Relaxed structures from a DFT study of the CsCl-type RuAl(110) / 28.6 O atoms per nm² / CsCl-type RuAl(110) junction

They can include metastable forms and reference structures, such as a clean host or a free molecule. Learned potentials proposed many of the starting structures, and made any amorphous part.

The stack (Al58O18Ru58), relaxed in r2SCAN under constraints:
134
Lattice="7.3069 0 0 2.4356 8.6113 0 0 0 39" pbc="T T F"
Ru 3.653 0 6.5
Al 6.089 0.861 6.5
Ru 1.218 1.722 6.5
Al 3.653 2.583 6.5
Ru 6.089 3.445 6.5
Al 1.218 4.306 6.5
Ru 3.653 5.167 6.5
Al 6.089 6.028 6.5
Ru 8.525 6.889 6.5
Al 3.653 7.75 6.5
Ru 0 0 8.609
Al 2.436 0.861 8.609
Ru 4.871 1.722 8.609
Al 7.307 2.583 8.609
Ru 2.436 3.445 8.609
Al 4.871 4.306 8.609
Ru 7.307 5.167 8.609
Al 2.436 6.028 8.609
Ru 4.871 6.889 8.609
Al 7.307 7.75 8.609
Ru 3.658 0.003 10.727
Al 6.085 0.868 10.672
Ru 1.219 1.726 10.729
Al 3.654 2.571 10.672
Ru 6.072 3.445 10.706
Al 8.493 4.33 10.707
Ru 3.646 5.146 10.727
Al 6.099 6.027 10.695
Ru 8.542 6.908 10.732
Al 3.683 7.731 10.704
Al 7.273 2.627 12.73
Al 2.414 0.857 12.785
Al 4.907 4.312 12.789
Al 2.449 6.023 12.781
Al 7.291 7.739 12.773
Ru 7.285 0.018 12.865
Ru 4.861 1.729 12.874
Ru 2.458 3.442 12.872
Ru 7.322 5.168 12.934
Ru 4.879 6.882 12.906
Ru 1.044 1.793 14.848
Ru 6.09 3.404 14.855
Ru 3.741 5.227 14.873
Ru 8.517 6.822 14.887
Ru 6.009 8.529 14.876
Ru 6.03 0.744 14.983
Ru 3.58 2.546 14.958
Ru 1.364 4.204 14.99
Ru 3.593 7.799 14.966
Al 6.184 5.927 15.394
Al 2.418 1.164 16.959
Al 4.316 3.753 17.126
Al 7.399 7.895 17.116
Al 2.191 5.757 17.153
Al 6.663 1.79 17.252
O 6.399 6.119 17.282
O 5.984 3.424 17.717
O 3.863 5.411 17.808
O 0.983 1.695 17.958
O 1.312 4.422 17.995
O 5.64 8.442 18.002
O 3.381 2.473 18.084
O 8.762 7.086 18.073
O 5.571 0.749 18.237
Al 5.034 6.705 18.432
Al 6.936 4.71 18.503
Al 1.83 2.971 19.026
Al 4.105 1.069 19.291
O 6.015 5.723 19.691
O 3.9 7.292 19.739
Al 8.715 7.864 19.686
O 7.591 3.483 20.055
O 7.017 8.141 20.247
O 2.492 1.521 20.254
O 4.908 2.284 20.422
O 2.813 4.124 20.423
O 7.15 0.595 20.564
O 8.936 6.284 20.623
Al 3.403 5.907 20.873
Al 1.534 0.106 20.962
Al 6.552 2.249 21.04
Al 6.353 6.744 21.173
Al 8.399 4.625 21.319
Al 3.481 2.727 21.436
Ru 4.573 7.184 22.931
Ru 7.138 3.138 23.338
Ru 4.803 4.633 23.307
Ru 7.178 5.66 23.315
Ru 7.085 0.486 23.417
Ru 2.331 1.175 23.389
Al 2.2 6.533 23.391
Ru 6.948 8.243 23.426
Ru 4.814 2.058 23.539
Ru 2.32 3.893 23.451
Ru 1.086 2.162 25.414
Ru 3.533 5.614 25.401
Al 5.902 6.514 25.434
Al 3.479 8.177 25.438
Ru 3.491 0.5 25.517
Al 3.52 3.057 25.549
Ru 5.952 3.898 25.46
Al 8.393 4.778 25.526
Ru 8.326 7.364 25.459
Al 6 1.29 25.593
Ru 4.735 7.38 27.548
Ru 7.187 0.451 27.596
Ru 4.732 2.191 27.593
Al 7.176 3.04 27.643
Ru 2.288 3.911 27.588
Al 4.701 4.795 27.623
Ru 7.137 5.618 27.561
Al 2.296 6.483 27.62
Al 2.278 1.352 27.662
Al 7.189 8.197 27.651
Ru 3.511 0.466 29.706
Al 5.946 1.327 29.706
Ru 1.075 2.188 29.706
Al 3.511 3.049 29.706
Ru 5.946 3.91 29.706
Al 8.382 4.772 29.706
Ru 3.511 5.633 29.706
Al 5.946 6.494 29.706
Ru 8.382 7.355 29.706
Al 3.511 8.216 29.706
Ru 7.164 0.466 31.815
Al 2.293 1.327 31.815
Ru 4.728 2.188 31.815
Al 7.164 3.049 31.815
Ru 2.293 3.91 31.815
Al 4.728 4.772 31.815
Ru 7.164 5.633 31.815
Al 2.293 6.494 31.815
Ru 4.728 7.355 31.815
Al 7.164 8.216 31.815

The stack (Al58O18Ru58), relaxed in r2SCAN under constraints:
134
Lattice="7.3069 0 0 2.4356 8.6113 0 0 0 39" pbc="T T F"
Ru 3.653 0 6.5
Al 6.089 0.861 6.5
Ru 1.218 1.722 6.5
Al 3.653 2.583 6.5
Ru 6.089 3.445 6.5
Al 1.218 4.306 6.5
Ru 3.653 5.167 6.5
Al 6.089 6.028 6.5
Ru 8.525 6.889 6.5
Al 3.653 7.75 6.5
Ru 0 0 8.609
Al 2.436 0.861 8.609
Ru 4.871 1.722 8.609
Al 7.307 2.583 8.609
Ru 2.436 3.445 8.609
Al 4.871 4.306 8.609
Ru 7.307 5.167 8.609
Al 2.436 6.028 8.609
Ru 4.871 6.889 8.609
Al 7.307 7.75 8.609
Al 6.088 0.861 10.687
Ru 1.216 1.731 10.731
Al 3.66 2.581 10.689
Ru 6.086 3.439 10.742
Al 8.521 4.308 10.688
Al 6.101 6.014 10.667
Ru 8.528 6.888 10.729
Al 3.635 7.766 10.673
Ru 6.088 8.605 10.721
Ru 3.654 5.171 10.753
Al 2.444 0.855 12.73
Al 7.308 2.574 12.796
Al 4.869 4.295 12.793
Al 2.422 6.034 12.808
Al 7.302 7.744 12.754
Ru 7.273 0.013 12.908
Ru 4.889 1.707 12.939
Ru 2.434 3.442 12.91
Ru 7.308 5.16 12.915
Ru 4.872 6.883 12.857
Ru 3.671 0.018 14.84
Ru 1.297 1.617 14.861
Ru 6.103 3.521 14.92
Ru 8.452 6.919 14.874
Ru 3.694 7.66 14.924
Ru 3.694 2.621 15.02
Ru 1.201 4.217 14.984
Ru 3.598 5.142 14.977
Ru 5.956 6.114 14.972
Ru 6.1 0.898 15.118
Al 7.417 2.382 16.97
Al 2.78 1.308 17.052
Al 1.894 5.769 17.11
Al 4.877 3.69 17.293
Al 4.498 6.941 17.255
Al 7.431 7.929 17.286
O 7.527 6.22 17.77
O 5.665 8.292 17.772
O 2.824 7.136 17.925
O 1.385 1.791 18.081
O 6.507 3.477 18.057
O 4.634 5.316 18.083
O 3.888 2.371 18.226
O 1.805 4.412 18.249
O 5.771 0.132 18.733
Al 7.419 4.802 18.949
Al 2.277 2.969 19.2
Al 4.531 1.041 19.65
Al 2.319 7.798 19.575
Al 4.535 5.565 19.841
O 6.234 5.427 20.224
O 3.979 7.169 20.238
O 8.168 3.567 20.363
O 3.41 4.296 20.447
O 8.668 6.377 20.374
O 2.928 1.755 20.452
O 5.443 2.263 20.631
O 0.426 0.645 20.67
O 6.414 8.221 20.676
Al 2.19 0.076 21.091
Al 7.134 2.25 21.223
Al 7.058 6.679 21.263
Al 1.852 4.886 21.406
Al 4.025 2.913 21.568
Ru 0.59 0.687 23.516
Ru 7.926 3.373 23.503
Ru 5.654 4.958 23.52
Ru 8.061 5.937 23.49
Al 3.183 6.727 23.542
Ru 5.53 7.584 23.522
Ru 2.979 1.586 23.561
Ru 5.54 2.352 23.627
Ru 3.13 4.202 23.58
Al 7.897 8.47 23.607
Ru 4.237 0.719 25.647
Ru 1.797 2.419 25.599
Ru 6.76 4.111 25.617
Ru 4.38 5.827 25.61
Al 6.767 6.739 25.649
Al 4.27 8.419 25.632
Al 6.713 1.49 25.691
Al 4.297 3.267 25.68
Al 1.909 5.025 25.685
Ru 9.183 7.564 25.658
Ru 5.525 2.417 27.743
Ru 3.075 4.116 27.738
Ru 7.933 5.827 27.739
Ru 5.517 7.579 27.734
Ru 0.662 0.697 27.752
Al 3.09 1.545 27.796
Al 7.956 3.264 27.82
Al 5.494 5.004 27.797
Al 3.074 6.711 27.785
Al 7.967 8.424 27.788
Ru 4.299 0.684 29.868
Al 6.735 1.545 29.868
Ru 1.864 2.406 29.868
Al 4.299 3.268 29.868
Ru 6.735 4.129 29.868
Al 1.864 4.99 29.868
Ru 4.299 5.851 29.868
Al 6.735 6.712 29.868
Ru 9.17 7.573 29.868
Al 4.299 8.434 29.868
Ru 0.646 0.684 31.978
Al 3.081 1.545 31.978
Ru 5.517 2.406 31.978
Al 7.953 3.268 31.978
Ru 3.081 4.129 31.978
Al 5.517 4.99 31.978
Ru 7.953 5.851 31.978
Al 3.081 6.712 31.978
Ru 5.517 7.573 31.978
Al 7.953 8.434 31.978

The stack (Al59O18Ru59), relaxed in r2SCAN under constraints:
136
Lattice="7.3069 0 0 2.4356 8.6113 0 0 0 39" pbc="T T F"
Ru 3.653 0 6.5
Al 6.089 0.861 6.5
Ru 1.218 1.722 6.5
Al 3.653 2.583 6.5
Ru 6.089 3.445 6.5
Al 1.218 4.306 6.5
Ru 3.653 5.167 6.5
Al 6.089 6.028 6.5
Ru 8.525 6.889 6.5
Al 3.653 7.75 6.5
Ru 0 0 8.609
Al 2.436 0.861 8.609
Ru 4.871 1.722 8.609
Al 7.307 2.583 8.609
Ru 2.436 3.445 8.609
Al 4.871 4.306 8.609
Ru 7.307 5.167 8.609
Al 2.436 6.028 8.609
Ru 4.871 6.889 8.609
Al 7.307 7.75 8.609
Al 6.081 0.859 10.677
Ru 1.225 1.71 10.714
Al 3.663 2.572 10.67
Ru 6.086 3.451 10.711
Al 1.223 4.304 10.658
Al 6.061 6.045 10.658
Al 3.667 7.735 10.683
Ru 3.645 5.164 10.753
Ru 8.518 6.888 10.794
Ru 6.098 8.607 10.753
Al 7.319 2.579 12.694
Al 2.43 0.883 12.79
Ru 2.454 3.447 12.84
Al 4.884 4.281 12.792
Ru 7.261 5.172 12.825
Ru 7.309 0.02 12.876
Ru 4.871 1.73 12.892
Al 2.455 6.049 12.854
Ru 4.886 6.89 12.93
Al 7.312 7.751 12.883
Ru 6.236 3.337 14.836
Ru 8.495 4.444 14.801
Ru 3.621 0.06 14.943
Ru 1.137 1.85 14.874
Ru 3.795 5.169 14.933
Ru 6.1 0.697 14.976
Ru 3.653 2.626 15.012
Ru 3.667 7.892 14.994
Ru 6.267 6.046 15.055
Ru 8.863 6.705 15.571
Al 4.869 3.742 17.004
Al 3.489 6.387 17.074
Al 7.004 7.768 17.141
Al 7.305 0.354 17.231
Al 2.663 1.611 17.159
Al 7.79 5.002 17.191
O 3.19 0.042 18.089
O 1.029 1.593 18.092
O 6.435 3.92 18.054
O 5.744 0.204 18.194
O 1.646 4.131 18.228
O 4.276 5.166 18.155
O 3.929 2.602 18.344
O 7.295 6.352 18.517
O 3.077 7.548 18.512
Al 7.767 3.015 19.126
Al 4.803 1.289 19.253
Al 3.106 4.156 19.32
Al 5.875 5.28 19.32
Al 8.814 7.01 19.417
Al 4.576 8.232 19.512
O 6.269 2.036 20.12
O 5.194 6.717 20.249
O 2.311 5.637 20.282
O 7.135 4.394 20.441
O 3.603 0.784 20.504
O 2.006 3.079 20.451
O 4.616 4.271 20.472
O 1.14 0.484 20.702
O 8.226 8.036 20.733
Al 6.863 0.71 21.46
Al 5.923 3.362 21.468
Al 1.354 4.599 21.471
Al 2.268 1.654 21.582
Al 4.482 5.777 21.692
Al 6.791 8.359 21.87
Ru 5.796 1.742 23.519
Ru 0.866 2.774 23.548
Ru 0.835 0.147 23.725
Al 3.245 3.591 23.724
Ru 5.582 4.42 23.673
Ru 3.063 6.182 23.679
Ru 5.629 7.015 23.686
Ru 3.271 1.026 23.772
Ru 7.947 5.304 23.765
Ru 8.195 7.78 23.892
Ru 6.904 0.978 25.755
Al 2.016 1.883 25.833
Ru 4.486 2.692 25.768
Al 6.863 3.563 25.815
Ru 1.964 4.428 25.794
Al 4.375 5.278 25.806
Ru 6.802 6.192 25.831
Ru 4.447 7.878 25.795
Al 4.465 0.146 25.89
Al 2.013 6.987 25.958
Ru 3.205 0.983 27.922
Ru 0.771 2.698 27.905
Ru 5.659 4.452 27.906
Ru 3.231 6.144 27.936
Ru 8.086 7.882 27.942
Al 0.778 0.125 27.98
Al 5.635 1.866 27.965
Al 3.229 3.556 27.956
Al 8.102 5.279 27.975
Al 5.647 7.027 28.004
Al 4.434 0.126 30.048
Ru 6.87 0.987 30.048
Al 1.999 1.849 30.048
Ru 4.434 2.71 30.048
Al 6.87 3.571 30.048
Ru 1.999 4.432 30.048
Al 4.434 5.293 30.048
Ru 6.87 6.154 30.048
Al 1.999 7.015 30.048
Ru 4.434 7.876 30.048
Al 0.781 0.126 32.157
Ru 3.216 0.987 32.157
Al 5.652 1.849 32.157
Ru 0.781 2.71 32.157
Al 3.216 3.571 32.157
Ru 5.652 4.432 32.157
Al 8.088 5.293 32.157
Ru 3.216 6.154 32.157
Al 5.652 7.015 32.157
Ru 8.088 7.876 32.157

The stack (Al58O18Ru58), relaxed in r2SCAN under constraints:
134
Lattice="7.3069 0 0 2.4356 8.6113 0 0 0 39" pbc="T T F"
Ru 3.653 0 6.5
Al 6.089 0.861 6.5
Ru 1.218 1.722 6.5
Al 3.653 2.583 6.5
Ru 6.089 3.445 6.5
Al 1.218 4.306 6.5
Ru 3.653 5.167 6.5
Al 6.089 6.028 6.5
Ru 8.525 6.889 6.5
Al 3.653 7.75 6.5
Ru 0 0 8.609
Al 2.436 0.861 8.609
Ru 4.871 1.722 8.609
Al 7.307 2.583 8.609
Ru 2.436 3.445 8.609
Al 4.871 4.306 8.609
Ru 7.307 5.167 8.609
Al 2.436 6.028 8.609
Ru 4.871 6.889 8.609
Al 7.307 7.75 8.609
Ru 3.657 0.002 10.728
Al 6.081 0.868 10.675
Ru 1.217 1.725 10.729
Al 3.663 2.564 10.668
Ru 6.073 3.447 10.714
Al 8.501 4.326 10.682
Ru 3.646 5.142 10.747
Al 6.092 6.031 10.695
Ru 8.544 6.908 10.742
Al 3.676 7.731 10.694
Al 7.269 2.612 12.74
Al 2.414 0.86 12.774
Al 4.92 4.321 12.819
Al 2.453 6.02 12.824
Al 7.278 7.736 12.778
Ru 7.287 0.006 12.874
Ru 4.865 1.731 12.902
Ru 2.461 3.429 12.851
Ru 7.353 5.151 12.882
Ru 4.847 6.896 12.897
Ru 1.096 1.804 14.839
Ru 6.133 3.423 14.892
Ru 1.377 4.232 14.945
Ru 8.476 6.843 14.926
Ru 6.009 8.588 14.868
Ru 6.089 0.77 14.998
Ru 3.608 2.62 14.961
Ru 3.749 5.224 14.994
Al 6.127 5.991 15.016
Ru 3.575 7.821 14.991
Al 2.493 1.2 16.947
Al 2.316 5.909 17.031
Al 7.296 7.958 16.975
Al 4.508 3.882 17.209
Al 6.766 1.772 17.278
O 6.872 6.321 17.689
O 6.189 3.454 17.754
O 1.097 1.764 17.961
O 5.676 8.513 18.024
O 3.546 2.494 18.059
O 1.587 4.556 18.102
O 5.699 0.573 18.249
O 4.234 5.43 18.197
O 2.34 7.067 18.402
Al 7.171 4.71 18.639
Al 5.472 6.785 18.724
Al 1.995 2.967 19.049
Al 4.19 1.071 19.292
Al 3.146 5.865 19.615
Al 8.756 7.94 19.701
O 6.278 5.584 19.937
O 7.793 3.466 20.092
O 4.383 7.22 20.14
O 7.033 8.095 20.239
O 2.639 1.545 20.282
O 2.945 4.137 20.317
O 5.088 2.274 20.38
O 7.303 0.585 20.587
O 9.053 6.327 20.65
Al 1.677 0.155 21.131
Al 6.726 2.267 21.062
Al 6.309 6.74 21.309
Al 3.692 2.838 21.394
Al 8.633 4.691 21.366
Ru 7.405 3.268 23.343
Ru 5.048 4.828 23.349
Al 2.496 6.658 23.325
Ru 4.873 7.425 23.344
Ru 7.36 0.615 23.448
Ru 2.579 1.417 23.38
Ru 7.454 5.806 23.415
Ru 7.245 8.418 23.396
Ru 5.09 2.234 23.502
Ru 2.613 4.061 23.473
Ru 1.322 2.307 25.439
Ru 3.776 5.753 25.444
Ru 3.726 0.61 25.49
Ru 6.207 4.032 25.467
Al 6.17 6.63 25.516
Ru 8.577 7.498 25.459
Al 3.702 8.328 25.521
Al 6.224 1.427 25.6
Al 3.773 3.178 25.566
Al 8.652 4.914 25.563
Ru 7.421 0.591 27.626
Ru 4.971 2.314 27.611
Ru 2.531 4.036 27.613
Al 4.946 4.918 27.647
Ru 7.386 5.742 27.598
Al 2.531 6.619 27.646
Ru 4.977 7.508 27.593
Al 2.524 1.474 27.673
Al 7.413 3.17 27.665
Al 7.428 8.324 27.659
Ru 3.751 0.594 29.731
Al 6.187 1.455 29.731
Ru 1.316 2.316 29.731
Al 3.751 3.177 29.731
Ru 6.187 4.038 29.731
Al 8.623 4.899 29.731
Ru 3.752 5.761 29.731
Al 6.187 6.622 29.731
Ru 8.623 7.483 29.731
Al 3.752 8.344 29.731
Ru 7.405 0.594 31.841
Al 2.534 1.455 31.841
Ru 4.969 2.316 31.841
Al 7.405 3.177 31.841
Ru 2.534 4.038 31.841
Al 4.969 4.899 31.841
Ru 7.405 5.761 31.841
Al 2.534 6.622 31.841
Ru 4.969 7.483 31.841
Al 7.405 8.344 31.841

The stack (Al59O18Ru59), relaxed in r2SCAN under constraints:
136
Lattice="7.3069 0 0 2.4356 8.6113 0 0 0 39" pbc="T T F"
Ru 3.653 0 6.5
Al 6.089 0.861 6.5
Ru 1.218 1.722 6.5
Al 3.653 2.583 6.5
Ru 6.089 3.445 6.5
Al 1.218 4.306 6.5
Ru 3.653 5.167 6.5
Al 6.089 6.028 6.5
Ru 8.525 6.889 6.5
Al 3.653 7.75 6.5
Ru 0 0 8.609
Al 2.436 0.861 8.609
Ru 4.871 1.722 8.609
Al 7.307 2.583 8.609
Ru 2.436 3.445 8.609
Al 4.871 4.306 8.609
Ru 7.307 5.167 8.609
Al 2.436 6.028 8.609
Ru 4.871 6.889 8.609
Al 7.307 7.75 8.609
Ru 3.651 0.004 10.746
Al 6.087 0.854 10.677
Ru 1.215 1.712 10.731
Al 3.645 2.588 10.668
Ru 6.095 3.446 10.704
Al 1.222 4.305 10.677
Ru 3.648 5.173 10.731
Al 6.085 6.038 10.682
Al 3.664 7.742 10.693
Ru 8.527 6.887 10.758
Al 7.287 2.585 12.724
Al 4.908 4.294 12.712
Al 2.399 0.878 12.809
Ru 4.833 1.733 12.846
Al 2.444 6.031 12.827
Al 7.303 7.75 12.798
Ru 2.43 3.446 12.881
Ru 7.33 5.166 12.898
Ru 4.88 6.883 12.934
Ru 2.437 8.594 12.909
Ru 6.091 3.435 14.828
Ru 3.78 5.091 14.796
Ru 6.075 0.915 14.93
Ru 1.084 1.855 14.937
Ru 6.093 8.594 14.93
Ru 3.595 2.491 14.993
Ru 1.248 4.413 14.974
Ru 3.729 7.848 15.029
Ru 6.194 5.955 15.074
Ru 8.534 6.983 15.059
Al 3.036 6.132 16.822
Al 2.348 1.408 17.101
Al 4.478 3.463 17.056
Al 7.306 4.773 17.131
Al 6.91 0.223 17.157
Al 6.58 7.554 17.157
O 6.008 3.675 18.047
O 3.834 4.961 18.047
O 5.31 8.512 18.149
O 1.193 3.955 18.189
O 2.652 7.291 18.174
O 7.821 8.582 18.182
O 0.68 1.279 18.306
O 3.47 2.386 18.38
O 6.854 6.151 18.396
Al 7.334 2.869 19.123
Al 2.659 3.97 19.234
Al 4.179 0.887 19.309
Al 5.408 5.18 19.253
Al 3.862 8.255 19.327
Al 8.522 7.152 19.457
O 5.585 1.833 20.208
O 4.691 6.683 20.178
O 1.896 5.576 20.273
O 1.49 2.999 20.43
O 4.104 4.21 20.405
O 6.621 4.258 20.381
O 2.403 8.271 20.395
O 2.596 0.627 20.492
O 7.216 7.972 20.53
Al 5.372 3.256 21.417
Al 8.12 4.528 21.445
Al 6.063 0.459 21.462
Al 3.583 5.719 21.455
Al 5.686 7.755 21.506
Al 1.687 1.698 21.692
Ru 7.445 2.668 23.435
Ru 0.056 0.006 23.627
Ru 5.086 1.674 23.557
Ru 4.832 4.282 23.612
Ru 2.299 5.979 23.576
Ru 4.804 6.826 23.598
Ru 2.582 0.802 23.72
Al 2.54 3.395 23.702
Ru 7.208 5.236 23.667
Ru 7.282 7.776 23.734
Ru 6.147 0.814 25.702
Al 1.262 1.717 25.722
Ru 3.72 2.534 25.735
Al 6.095 3.415 25.729
Ru 8.493 4.275 25.696
Al 3.6 5.13 25.741
Ru 3.64 7.722 25.716
Ru 6.028 6.028 25.752
Al 8.507 6.848 25.797
Al 6.118 8.589 25.843
Ru 2.425 0.832 27.842
Ru 7.304 2.537 27.811
Ru 4.882 4.295 27.821
Ru 2.437 5.994 27.836
Al 4.865 1.703 27.899
Al 2.441 3.411 27.882
Al 7.323 5.12 27.89
Al 4.862 6.869 27.917
Ru 7.314 7.717 27.854
Al 2.44 8.573 27.908
Ru 6.09 0.832 29.964
Al 1.218 1.693 29.964
Ru 3.654 2.554 29.964
Al 6.09 3.415 29.964
Ru 1.218 4.276 29.964
Al 3.654 5.137 29.964
Ru 6.09 5.998 29.964
Al 8.525 6.859 29.964
Ru 3.654 7.721 29.964
Al 6.09 8.582 29.964
Ru 2.436 0.832 32.073
Al 4.872 1.693 32.073
Ru 7.308 2.554 32.073
Al 2.436 3.415 32.073
Ru 4.872 4.276 32.073
Al 7.308 5.137 32.073
Ru 2.436 5.998 32.073
Al 4.872 6.859 32.073
Ru 7.308 7.721 32.073
Al 2.436 8.582 32.073

The stack (Al58O18Ru58), relaxed in r2SCAN under constraints:
134
Lattice="7.3069 0 0 2.4356 8.6113 0 0 0 39" pbc="T T F"
Ru 3.653 0 6.5
Al 6.089 0.861 6.5
Ru 1.218 1.722 6.5
Al 3.653 2.583 6.5
Ru 6.089 3.445 6.5
Al 1.218 4.306 6.5
Ru 3.653 5.167 6.5
Al 6.089 6.028 6.5
Ru 8.525 6.889 6.5
Al 3.653 7.75 6.5
Ru 0 0 8.609
Al 2.436 0.861 8.609
Ru 4.871 1.722 8.609
Al 7.307 2.583 8.609
Ru 2.436 3.445 8.609
Al 4.871 4.306 8.609
Ru 7.307 5.167 8.609
Al 2.436 6.028 8.609
Ru 4.871 6.889 8.609
Al 7.307 7.75 8.609
Al 3.651 7.761 10.629
Al 6.068 0.872 10.665
Ru 1.204 1.717 10.737
Al 3.642 2.588 10.696
Ru 6.086 3.435 10.747
Al 1.231 4.303 10.694
Al 6.121 6.006 10.663
Ru 6.085 8.592 10.735
Ru 3.673 5.189 10.76
Ru 8.54 6.899 10.753
Ru 0.027 0.003 12.802
Al 2.474 0.888 12.788
Ru 4.933 1.668 12.836
Ru 2.43 3.437 12.842
Ru 7.245 5.171 12.845
Ru 4.831 6.898 12.792
Al 7.305 7.726 12.816
Al 7.311 2.593 12.859
Al 4.838 4.25 12.861
Al 2.385 5.966 12.852
Ru 3.54 7.613 14.85
Ru 6.145 0.637 14.936
Ru 1.292 1.633 14.928
Al 3.709 2.482 14.857
Al 8.388 4.193 14.896
Ru 5.823 5.984 14.87
Ru 6.051 8.573 14.894
Ru 6.037 3.383 14.972
Ru 8.41 6.718 15.024
Ru 3.5 5.009 15.217
Al 7.014 1.83 17.068
Al 4.497 6.735 17.094
Al 2.735 1.089 17.156
Al 7.356 7.753 17.155
Al 1.881 5.75 17.306
Al 3.884 3.891 17.425
O 5.628 8.033 17.71
O 3.997 2.181 17.977
O 7.593 6.158 18.033
O 1.236 1.476 18.05
O 6.847 3.323 18.135
O 2.249 4.203 18.146
O 5.954 0.395 18.155
O 4.86 5.248 18.271
O 3.034 6.941 18.324
Al 1.217 3.035 19.037
Al 6.545 5.01 18.972
Al 5.061 1.605 19.372
Al 9.56 8.351 19.519
Al 4.165 6.372 19.811
O 6.761 1.41 20.23
O 4.034 0.445 20.295
O 7.693 4.244 20.269
O 5.882 6.23 20.274
O 2.309 2.453 20.371
O 5.057 3.175 20.357
O 8.493 7.147 20.444
O 3.822 8.089 20.384
O 3.131 5.185 20.678
Al 2.415 0.797 21.09
Al 6.85 7.516 21.129
Al 3.549 3.511 21.241
Al 6.634 2.877 21.306
Al 8.762 5.538 21.251
Ru 5.636 5.725 23.329
Ru 5.438 0.738 23.396
Ru 0.528 1.595 23.434
Ru 2.997 2.227 23.419
Ru 7.833 4.172 23.36
Ru 3.084 7.663 23.375
Ru 5.548 8.278 23.367
Ru 5.316 3.305 23.512
Ru 3.047 4.969 23.503
Ru 7.974 6.758 23.473
Ru 4.288 6.719 25.414
Ru 9.151 8.449 25.449
Ru 4.28 1.554 25.505
Ru 1.823 3.288 25.464
Ru 6.698 5 25.475
Al 1.838 0.688 25.555
Al 6.703 2.426 25.579
Al 4.23 4.166 25.629
Al 1.855 5.852 25.583
Al 6.718 7.577 25.593
Ru 0.615 1.546 27.622
Ru 5.492 3.278 27.629
Ru 3.05 5.004 27.649
Ru 7.928 6.713 27.626
Ru 5.495 8.451 27.623
Al 5.496 0.686 27.701
Al 3.04 2.422 27.692
Al 7.932 4.125 27.694
Al 5.486 5.87 27.689
Al 3.067 7.578 27.676
Al 1.836 0.689 29.756
Ru 4.272 1.55 29.756
Al 6.708 2.411 29.756
Ru 1.836 3.272 29.756
Al 4.272 4.134 29.756
Ru 6.708 4.995 29.756
Al 1.836 5.856 29.756
Ru 4.272 6.717 29.756
Al 6.708 7.578 29.756
Ru 9.143 8.439 29.756
Al 5.49 0.689 31.865
Ru 0.619 1.55 31.865
Al 3.054 2.411 31.865
Ru 5.49 3.272 31.865
Al 7.925 4.134 31.865
Ru 3.054 4.995 31.865
Al 5.49 5.856 31.865
Ru 7.925 6.717 31.865
Al 3.054 7.578 31.865
Ru 5.49 8.439 31.865
